Relaxed structures from a DFT study of randomly placed Ni vacancies in NiAl (Pm-3m); 2.8 per 100 lattice sites, or 6% of the Ni sites

They can include metastable forms, forms that only their symmetry keeps from distorting, and reference structures, such as a clean host or a free molecule. Many lattices were held, and may come from another functional. Learned potentials proposed many of the starting structures, and made any amorphous part.

A periodic cell (106 Al and 100 Ni atoms), relaxed in PBEsol with the lattice free:
206
Lattice="0.0067 -11.4148 5.7098 2.8414 -5.7012 -11.4039 14.2886 2.853 2.8702" pbc="T T T"
Ni 2.848 -5.733 -11.384
Al 4.238 -7.164 -9.943
Al 9.941 -4.303 -9.933
Ni 5.757 -8.56 -8.567
Ni 5.638 -5.754 -8.517
Ni 2.846 -5.667 -8.531
Ni 11.454 -5.699 -8.542
Al 7.156 -4.305 -7.16
Al 4.321 -12.794 -7.083
Al 7.081 -9.989 -7.061
Al 4.257 -9.922 -7.14
Al 4.272 -7.219 -7.126
Al 7.131 -7.136 -7.111
Al 9.95 -7.094 -7.143
Al 12.844 -7.132 -7.108
Al 4.283 -4.253 -7.13
Al 9.946 -4.306 -7.139
Al 12.841 -4.269 -7.115
Al 15.744 -4.317 -7.077
Ni 5.721 -14.308 -5.689
Ni 2.876 -14.236 -5.696
Ni 2.835 -11.36 -5.72
Ni 8.584 -11.385 -5.69
Ni 11.409 -11.413 -5.683
Ni 2.81 -8.562 -5.663
Ni 8.585 -8.557 -5.699
Ni 11.402 -8.546 -5.693
Ni 14.288 -8.541 -5.686
Ni 2.916 -5.749 -5.728
Ni 5.706 -5.676 -5.719
Ni 8.538 -5.728 -5.652
Ni 11.415 -5.692 -5.695
Ni 14.236 -5.684 -5.67
Ni 2.842 -2.858 -5.699
Ni 8.547 -2.86 -5.705
Ni 11.425 -2.858 -5.678
Ni 14.311 -2.864 -5.725
Ni 5.71 -2.849 -5.692
Al 4.285 -15.698 -4.265
Al 4.315 -12.797 -4.302
Al 7.101 -12.795 -4.303
Al 9.989 -12.842 -4.268
Al 12.845 -12.848 -4.252
Al 4.321 -9.986 -4.316
Al 7.104 -9.978 -4.298
Al 10.002 -9.98 -4.251
Al 12.851 -9.98 -4.261
Al 15.708 -9.983 -4.253
Al 4.32 -7.168 -4.305
Al 7.103 -7.172 -4.293
Al 9.998 -7.13 -4.252
Al 12.838 -7.132 -4.261
Al 15.736 -7.099 -4.308
Al 1.41 -4.314 -4.313
Al 4.275 -4.282 -4.279
Al 7.137 -4.277 -4.269
Al 9.981 -4.279 -4.266
Al 15.714 -4.28 -4.261
Al 9.988 -1.43 -4.279
Al 7.159 -15.736 -4.212
Al 12.879 -4.24 -4.23
Al 12.888 -1.465 -4.235
Al 15.684 -1.456 -4.22
Ni 5.732 -14.254 -2.865
Ni 2.872 -11.419 -2.865
Ni 8.552 -11.421 -2.856
Ni 8.549 -8.57 -2.851
Ni 2.868 -8.549 -2.888
Ni 2.845 -5.711 -2.873
Ni 5.703 -5.715 -2.86
Ni 14.305 -5.742 -2.852
Ni 2.87 -2.844 -2.857
Ni 2.858 -14.269 -2.85
Ni 11.394 -14.288 -2.831
Ni 14.291 -14.274 -2.813
Ni 8.553 -14.217 -2.843
Ni 5.706 -11.384 -2.816
Ni 11.427 -11.417 -2.828
Ni 14.282 -11.404 -2.831
Ni 5.711 -8.569 -2.824
Ni 11.428 -8.554 -2.825
Ni 14.296 -8.543 -2.837
Ni 8.554 -5.711 -2.849
Ni 11.448 -5.679 -2.832
Ni 5.714 -2.892 -2.842
Ni 11.38 -2.852 -2.834
Ni 8.554 -2.828 -2.84
Al 4.307 -1.401 -1.454
Al 7.103 -1.389 -1.454
Al 4.279 -12.845 -1.424
Al 7.135 -12.835 -1.414
Al 9.993 -12.836 -1.4
Al 12.853 -12.846 -1.407
Al 15.724 -12.825 -1.412
Al 1.438 -9.982 -1.431
Al 4.267 -9.979 -1.416
Al 7.15 -9.981 -1.406
Al 9.991 -9.99 -1.408
Al 12.86 -9.99 -1.4
Al 15.717 -9.983 -1.404
Al 1.438 -7.138 -1.419
Al 4.277 -7.132 -1.42
Al 7.138 -7.14 -1.41
Al 9.996 -7.131 -1.414
Al 12.855 -7.127 -1.404
Al 15.705 -7.138 -1.386
Al 1.449 -4.274 -1.427
Al 4.277 -4.281 -1.416
Al 7.136 -4.282 -1.41
Al 9.983 -4.276 -1.408
Al 12.891 -4.247 -1.444
Al 15.681 -4.242 -1.439
Al 12.893 -1.461 -1.446
Al 1.433 -1.431 -1.422
Al 9.988 -1.422 -1.397
Ni 2.876 -11.404 0.03
Ni 5.707 -11.412 -0.028
Ni 8.551 -11.406 0.037
Ni 11.434 -11.425 0.024
Ni 14.287 -11.436 0.039
Ni 2.86 -8.562 0.015
Ni 5.705 -8.575 0.019
Ni 8.567 -8.565 0.03
Ni 11.429 -8.558 0.017
Ni 14.286 -8.557 0.028
Ni 2.852 -5.703 0.026
Ni 5.714 -5.712 0.005
Ni 8.566 -5.705 0.009
Ni 11.427 -5.693 0.013
Ni 14.284 -5.676 0.006
Ni 11.449 -2.852 -0.006
Ni 2.858 -2.833 0.032
Ni 5.713 -2.817 0
Ni 8.548 -2.833 0.019
Ni 2.889 0.002 0.016
Ni 5.709 -0.003 0.011
Ni 8.524 0.004 0.017
Ni 11.436 -0.009 0.003
Ni 14.294 -0.03 0.009
Ni 14.293 -2.853 0.056
Al 1.433 -12.843 1.432
Al 1.434 -9.974 1.434
Al 10.009 -9.985 1.443
Al 12.855 -9.987 1.443
Al 15.729 -9.979 1.445
Al 1.441 -7.139 1.435
Al 4.275 -7.124 1.438
Al 7.143 -7.127 1.439
Al 9.998 -7.134 1.443
Al 12.86 -7.126 1.441
Al 4.297 -4.281 1.412
Al 7.138 -4.28 1.435
Al 9.997 -4.265 1.44
Al 10.004 -1.427 1.431
Al 12.851 -1.43 1.442
Al 10.005 1.424 1.431
Al 12.862 1.425 1.433
Al 4.317 -12.813 1.464
Al 7.109 -12.809 1.467
Al 4.314 -10.011 1.473
Al 7.102 -10.016 1.476
Al 12.858 -4.279 1.452
Al 1.394 -4.241 1.451
Al 4.32 -1.396 1.472
Al 7.102 -1.396 1.479
Ni 2.838 -5.657 2.842
Ni 14.279 -0.004 2.828
Ni 2.817 -11.418 2.858
Ni 8.612 -11.412 2.869
Ni 11.438 -11.434 2.871
Ni 14.288 -11.379 2.878
Ni 2.882 -8.56 2.892
Ni 8.554 -8.586 2.869
Ni 11.429 -8.556 2.869
Ni 14.295 -8.568 2.866
Ni 5.704 -8.501 2.87
Ni 0.025 -5.747 2.86
Ni 5.696 -5.704 2.886
Ni 8.584 -5.708 2.867
Ni 11.43 -5.703 2.873
Ni 14.291 -5.715 2.872
Ni 5.69 -2.909 2.884
Ni 8.544 -2.827 2.862
Ni 11.44 -2.845 2.878
Ni 14.298 -2.833 2.876
Ni 11.437 -0.004 2.886
Al 1.433 -9.993 4.3
Al 4.323 -10.026 4.25
Al 7.106 -10.011 4.262
Al 10.007 -9.989 4.306
Al 12.862 -9.983 4.303
Al 4.254 -7.092 4.327
Al 7.145 -7.138 4.301
Al 9.999 -7.144 4.298
Al 12.866 -7.13 4.304
Al 7.162 -4.284 4.285
Al 10.001 -4.273 4.293
Al 12.863 -4.284 4.299
Al 12.895 -1.398 4.332
Ni 5.689 -8.581 5.723
Ni 8.557 -8.581 5.72
Ni 11.452 -8.562 5.733
Ni 14.311 -8.55 5.728
Ni 11.421 -5.713 5.723
Ni 14.312 -5.685 5.745
Al 12.878 -7.131 7.161

A periodic cell (106 Al and 100 Ni atoms), relaxed in PBEsol with the lattice free:
206
Lattice="-2.8444 5.6966 -11.3985 2.8466 -11.3939 -5.7001 -14.307 -2.8718 0.0096" pbc="T T T"
Al -12.877 -7.136 -15.663
Al -4.253 -7.082 -15.713
Al -7.141 -4.285 -15.658
Al -4.263 -4.324 -15.689
Al -1.466 -4.313 -15.703
Al -9.978 -7.173 -15.629
Al -7.192 -7.174 -15.623
Ni -0.015 -5.702 -14.255
Ni -5.706 -2.857 -14.26
Ni -2.86 -2.871 -14.266
Ni -11.479 -8.573 -14.238
Ni -5.723 -5.758 -14.238
Ni -14.312 -5.726 -14.244
Ni -11.428 -5.743 -14.238
Ni -8.578 -5.678 -14.228
Ni -2.855 -5.714 -14.19
Ni -14.293 -2.861 -14.23
Ni -11.442 -2.86 -14.24
Ni -8.581 -2.869 -14.235
Al -9.972 -9.961 -12.854
Al -12.891 -9.991 -12.815
Al -9.978 -7.163 -12.844
Al -7.147 -7.202 -12.817
Al -4.297 -7.165 -12.773
Al -1.467 -7.161 -12.791
Al -12.89 -7.144 -12.801
Al -12.863 -4.298 -12.817
Al -10.019 -4.294 -12.805
Al -7.132 -4.293 -12.822
Al -4.301 -4.268 -12.826
Al -1.423 -4.271 -12.813
Al -15.733 -1.434 -12.811
Al -12.855 -1.438 -12.805
Al -10.017 -1.438 -12.81
Al -7.141 -1.432 -12.825
Al -4.28 -1.431 -12.821
Al -1.432 -1.429 -12.831
Al -7.155 1.411 -12.814
Al -4.274 1.416 -12.82
Ni -11.413 -8.571 -11.411
Ni -8.612 -8.558 -11.356
Ni 0.02 -8.559 -11.406
Ni -14.309 -5.699 -11.367
Ni -11.446 -5.71 -11.385
Ni -8.55 -5.739 -11.396
Ni -5.709 -5.688 -11.392
Ni -2.887 -5.687 -11.405
Ni -0.021 -5.724 -11.392
Ni -14.306 -2.866 -11.427
Ni -11.435 -2.867 -11.351
Ni -8.571 -2.868 -11.429
Ni -5.736 -2.853 -11.373
Ni -2.851 -2.851 -11.391
Ni -14.289 -0.035 -11.355
Ni -11.428 -0.015 -11.355
Ni -8.586 -0.028 -11.369
Ni -5.719 -0.011 -11.397
Ni -2.833 -0.004 -11.384
Ni -14.284 2.827 -11.366
Ni -11.436 2.834 -11.431
Ni -5.711 2.813 -11.394
Ni -8.572 2.859 -11.366
Ni -2.868 2.866 -11.389
Al -12.875 -9.999 -9.969
Al -10.026 -10.005 -9.969
Al -7.113 -9.963 -10.008
Al -4.299 -9.954 -10.007
Al -7.099 -7.171 -10.006
Al -4.297 -7.168 -10.003
Al -1.471 -7.166 -10.004
Al -12.871 -7.15 -9.973
Al -10.03 -7.131 -9.963
Al -4.286 -4.271 -9.966
Al -1.437 -4.281 -9.978
Al -4.288 -1.421 -9.974
Al -15.739 1.393 -9.96
Al -7.143 1.402 -9.983
Al -4.289 1.417 -9.969
Al -4.309 4.298 -9.996
Al -12.91 -4.264 -9.937
Al -9.965 -4.272 -9.949
Al -7.18 -4.257 -9.945
Al -15.71 -1.462 -9.929
Al -12.907 -1.477 -9.932
Al -9.959 -1.474 -9.931
Al -7.18 -1.457 -9.933
Al -1.396 -1.384 -9.936
Al -12.82 1.434 -9.933
Al -10.037 1.444 -9.935
Ni -5.733 -11.39 -8.568
Ni -8.565 -8.557 -8.576
Ni -0.036 -8.563 -8.552
Ni -8.566 -5.76 -8.557
Ni -5.732 -5.709 -8.56
Ni -2.866 -5.726 -8.574
Ni -0.007 -5.699 -8.56
Ni -0.013 -2.885 -8.552
Ni -8.514 2.837 -8.566
Ni -5.747 2.862 -8.581
Ni -11.453 -11.427 -8.532
Ni -8.581 -11.4 -8.548
Ni -11.454 -8.576 -8.543
Ni -5.701 -8.562 -8.528
Ni -2.888 -8.567 -8.521
Ni -11.444 -5.671 -8.545
Ni -11.435 -2.863 -8.546
Ni -5.688 -2.857 -8.547
Ni -2.854 -2.826 -8.546
Ni -11.425 -0.079 -8.54
Ni -14.276 0.036 -8.542
Ni -5.724 -0.008 -8.529
Ni -2.894 0.013 -8.532
Ni -8.586 0.059 -8.525
Ni -2.881 2.832 -8.534
Al -12.914 -4.26 -7.153
Al -9.971 -4.259 -7.158
Al -7.178 -4.258 -7.159
Al -7.188 -1.471 -7.166
Al -1.387 1.398 -7.165
Al -10.014 -12.835 -7.118
Al -10.019 -9.995 -7.117
Al -7.154 -9.99 -7.117
Al -4.307 -9.994 -7.109
Al -1.413 -10.011 -7.088
Al 1.381 -9.998 -7.102
Al -12.872 -7.141 -7.122
Al -10.021 -7.14 -7.129
Al -7.148 -7.138 -7.118
Al -4.295 -7.123 -7.11
Al -1.445 -7.124 -7.13
Al 1.422 -7.127 -7.134
Al -4.284 -4.285 -7.13
Al -1.442 -4.282 -7.127
Al -12.899 -1.468 -7.141
Al -9.968 -1.465 -7.145
Al -4.29 -1.424 -7.114
Al -1.401 -1.386 -7.149
Al -10.003 1.484 -7.122
Al -7.142 1.456 -7.079
Al -4.339 1.456 -7.093
Ni -11.481 -11.438 -5.693
Ni -8.578 -11.418 -5.681
Ni -5.722 -11.431 -5.667
Ni -2.918 -11.411 -5.685
Ni -11.448 -8.569 -5.69
Ni -8.593 -8.565 -5.705
Ni -5.731 -8.561 -5.694
Ni -2.85 -8.573 -5.703
Ni -0.016 -8.519 -5.698
Ni -11.445 -5.703 -5.715
Ni -8.585 -5.688 -5.72
Ni -5.728 -5.688 -5.703
Ni -2.865 -5.697 -5.689
Ni -0.005 -5.704 -5.701
Ni -14.299 -2.864 -5.653
Ni -11.438 -2.867 -5.734
Ni -8.578 -2.859 -5.651
Ni -5.739 -2.849 -5.723
Ni -2.857 -2.845 -5.707
Ni -0.002 -2.832 -5.725
Ni -14.306 -0.035 -5.722
Ni -11.411 0.013 -5.73
Ni -8.557 -0.044 -5.718
Ni -5.751 -0.034 -5.705
Ni -2.865 0.024 -5.705
Al -10.024 -9.999 -4.267
Al -7.169 -9.985 -4.268
Al -12.882 -7.133 -4.273
Al -10.017 -7.132 -4.279
Al -7.164 -7.129 -4.278
Al -4.297 -7.129 -4.275
Al -1.442 -7.121 -4.269
Al 1.426 -7.119 -4.271
Al -12.87 -4.292 -4.268
Al -10.022 -4.292 -4.273
Al -7.147 -4.289 -4.264
Al -4.295 -4.269 -4.269
Al -1.434 -4.26 -4.273
Al -12.853 -1.435 -4.276
Al -10.022 -1.432 -4.278
Al -7.143 -1.437 -4.255
Al -4.299 -1.433 -4.281
Al -1.436 -1.426 -4.278
Al -4.331 1.45 -4.313
Al -1.422 1.431 -4.272
Ni -0.006 -5.69 -2.851
Ni -2.871 0.001 -2.893
Ni -11.446 -5.717 -2.842
Ni -8.589 -5.715 -2.844
Ni -5.729 -5.718 -2.845
Ni -2.867 -5.693 -2.849
Ni -14.315 -2.869 -2.836
Ni -11.442 -2.871 -2.845
Ni -8.587 -2.869 -2.842
Ni -5.716 -2.851 -2.829
Ni -2.869 -2.833 -2.82
Ni -0.009 -2.835 -2.844
Ni -5.703 0.008 -2.848
Al -12.867 -4.299 -1.411
Al -10.023 -4.302 -1.411
Al -7.149 -4.293 -1.41
Al -10.013 -1.433 -1.424
Al -7.154 -1.432 -1.429
Al -4.272 -1.399 -1.391
Al -1.467 -1.389 -1.393
Ni -14.273 -2.868 -0.001

A periodic cell (106 Al and 100 Ni atoms), relaxed in PBEsol with the lattice free:
206
Lattice="0.0022 -5.6998 11.4101 -8.5837 8.5688 5.7129 -11.4285 -8.5527 -2.8562" pbc="T T T"
Al -9.977 -7.086 -1.462
Al -12.857 -7.132 -1.434
Ni -11.434 -8.549 0.001
Ni -14.282 -5.699 -0.016
Ni -11.417 -5.694 -0.017
Ni -8.576 -5.702 0.043
Ni -8.568 -2.865 -0.029
Ni -5.728 -2.855 -0.011
Al -12.84 -7.11 1.424
Al -10.028 -7.123 1.438
Al -15.708 -4.274 1.439
Al -12.867 -4.281 1.421
Al -10.006 -4.277 1.433
Al -7.143 -4.266 1.441
Al -4.295 -4.282 1.419
Al -12.872 -1.414 1.43
Al -9.998 -1.418 1.42
Al -7.149 -1.43 1.431
Al -4.291 -1.421 1.421
Al -1.411 -1.414 1.414
Al -4.282 1.428 1.427
Ni -8.573 -8.538 2.797
Ni -17.156 -2.806 2.828
Ni -11.44 -2.835 2.817
Ni -2.85 -2.848 2.807
Ni -14.334 0.034 2.836
Ni -11.455 -8.567 2.896
Ni -14.281 -5.719 2.886
Ni -11.44 -5.692 2.896
Ni -8.581 -5.706 2.868
Ni -5.707 -5.695 2.869
Ni -14.279 -2.846 2.856
Ni -8.597 -2.845 2.866
Ni -5.693 -2.846 2.875
Ni -17.16 -0.025 2.908
Ni -11.438 -0.011 2.877
Ni -8.576 -0.002 2.868
Ni -5.703 0.002 2.863
Ni -2.854 -0.014 2.884
Ni -8.581 2.855 2.859
Ni -5.719 2.865 2.86
Al -12.928 -9.981 4.285
Al -9.961 -9.923 4.314
Al -12.901 -7.159 4.322
Al -9.969 -7.156 4.305
Al -7.171 -7.146 4.312
Al -15.732 -4.263 4.269
Al -7.139 -4.273 4.268
Al -12.826 -4.23 4.314
Al -10.047 -4.236 4.312
Al -4.249 -4.24 4.315
Al -10.047 -1.453 4.317
Al -4.248 -1.461 4.315
Al -1.447 -1.459 4.317
Al -18.594 -1.419 4.296
Al -15.718 -1.417 4.284
Al -12.847 -1.441 4.306
Al -7.139 -1.409 4.278
Al -12.88 1.435 4.276
Al -10.006 1.436 4.279
Al -7.141 1.419 4.298
Al -4.291 1.443 4.278
Al -15.753 1.473 4.256
Al -12.875 4.299 4.277
Al -10.005 4.29 4.278
Al -7.149 4.279 4.291
Ni -11.402 -11.37 5.705
Ni -11.433 -8.551 5.705
Ni -11.442 -5.757 5.708
Ni -5.706 -5.693 5.705
Ni -14.273 -5.631 5.714
Ni -8.592 -5.638 5.696
Ni -14.335 -2.851 5.708
Ni -8.53 -2.851 5.711
Ni -17.141 -2.836 5.722
Ni -5.752 -2.839 5.714
Ni -17.155 0.04 5.701
Ni -14.284 -0.003 5.708
Ni -8.606 -0.02 5.71
Ni -5.672 -0.016 5.729
Ni -2.85 0.044 5.666
Ni -11.45 0.056 5.71
Ni -14.318 2.873 5.693
Ni -11.44 2.855 5.713
Ni -8.573 2.856 5.706
Ni -5.716 2.857 5.729
Ni -11.443 5.709 5.717
Ni -8.571 5.729 5.695
Al -9.922 -9.974 7.13
Al -12.892 -9.929 7.094
Al -15.68 -7.151 7.093
Al -12.899 -7.155 7.113
Al -9.965 -7.154 7.093
Al -7.171 -7.144 7.085
Al -4.288 -7.129 7.142
Al -15.729 -4.259 7.148
Al -7.133 -4.273 7.145
Al -12.833 -4.233 7.112
Al -10.05 -4.238 7.099
Al -4.252 -4.24 7.089
Al -1.45 -4.229 7.097
Al -10.049 -1.455 7.101
Al -18.587 -1.404 7.139
Al -15.727 -1.41 7.142
Al -12.843 -1.445 7.112
Al -7.148 -1.415 7.138
Al -4.203 -1.418 7.134
Al -15.709 1.445 7.139
Al -12.876 1.446 7.147
Al -10.01 1.443 7.144
Al -7.153 1.43 7.127
Al -9.999 4.29 7.129
Al -7.148 4.294 7.141
Al -4.255 1.406 7.176
Ni -11.464 -11.39 8.525
Ni -11.404 -8.562 8.523
Ni -5.761 -8.576 8.527
Ni -17.145 -5.706 8.507
Ni -11.437 -5.689 8.52
Ni -8.58 -5.712 8.527
Ni -5.701 -5.696 8.538
Ni -2.842 -5.67 8.53
Ni -8.6 -2.856 8.542
Ni -5.679 -2.815 8.537
Ni -11.43 -0.009 8.543
Ni -8.575 0.002 8.548
Ni -14.299 -8.534 8.608
Ni -8.57 -8.508 8.6
Ni -14.299 -5.708 8.553
Ni -2.849 -2.889 8.602
Ni -19.956 -2.827 8.597
Ni -17.167 -2.832 8.613
Ni -14.302 -2.838 8.563
Ni -11.436 -2.841 8.606
Ni -14.304 0.011 8.579
Ni -5.747 0.006 8.555
Ni -5.709 2.842 8.573
Ni -11.438 2.889 8.585
Ni -8.593 2.879 8.57
Ni -8.591 5.716 8.578
Al -9.975 -10.008 9.945
Al -7.176 -10.017 9.947
Al -12.852 -9.964 9.983
Al -15.758 -7.079 10.022
Al -12.842 -7.122 9.972
Al -10.017 -7.11 9.981
Al -7.134 -7.109 9.982
Al -4.291 -7.129 9.971
Al -18.548 -4.308 10.027
Al -15.746 -4.307 10.011
Al -12.88 -4.262 9.987
Al -10.001 -4.28 9.981
Al -7.14 -4.266 9.966
Al -4.295 -4.283 9.987
Al -1.416 -4.277 9.986
Al -15.748 -1.368 10.017
Al -12.882 -1.421 9.996
Al -10 -1.412 9.991
Al -7.146 -1.425 9.983
Al -4.26 -1.373 9.955
Al -12.864 1.437 9.978
Al -10.003 1.434 9.983
Al -7.165 1.435 9.986
Al -10.033 4.328 10.031
Al -7.149 4.292 9.99
Ni -11.422 -8.555 11.415
Ni -14.309 -8.53 11.399
Ni -14.256 -5.688 11.415
Ni -11.448 -5.691 11.415
Ni -8.578 -5.692 11.41
Ni -5.719 -5.698 11.41
Ni -2.857 -5.7 11.417
Ni -17.157 -2.838 11.37
Ni -14.357 -2.846 11.44
Ni -11.432 -2.837 11.401
Ni -8.568 -2.849 11.408
Ni -5.702 -2.84 11.396
Ni -2.85 -2.825 11.379
Ni -14.265 0.017 11.424
Ni -11.451 0.021 11.413
Ni -8.578 0.017 11.423
Ni -5.709 0.025 11.415
Ni -11.432 2.831 11.413
Ni -8.578 2.878 11.437
Al -15.745 -7.088 12.807
Al -15.804 -4.267 12.842
Al -12.865 -4.263 12.839
Al -10.006 -4.272 12.842
Al -7.141 -4.272 12.839
Al -18.517 -4.248 12.838
Al -15.805 -1.405 12.84
Al -12.87 -1.414 12.838
Al -10.002 -1.411 12.845
Al -7.146 -1.421 12.829
Al -4.291 -1.427 12.835
Al -10.006 1.433 12.845
Al -7.12 1.468 12.864
Ni -19.964 -5.664 14.235
Ni -14.272 -2.835 14.251
Ni -11.448 -2.843 14.256
Ni -11.434 0.024 14.28
Ni -8.548 0.021 14.269
Ni -5.719 -0.027 14.264
Ni -8.624 2.881 14.263
Al -7.117 1.48 15.648
Al -10.009 1.448 15.697
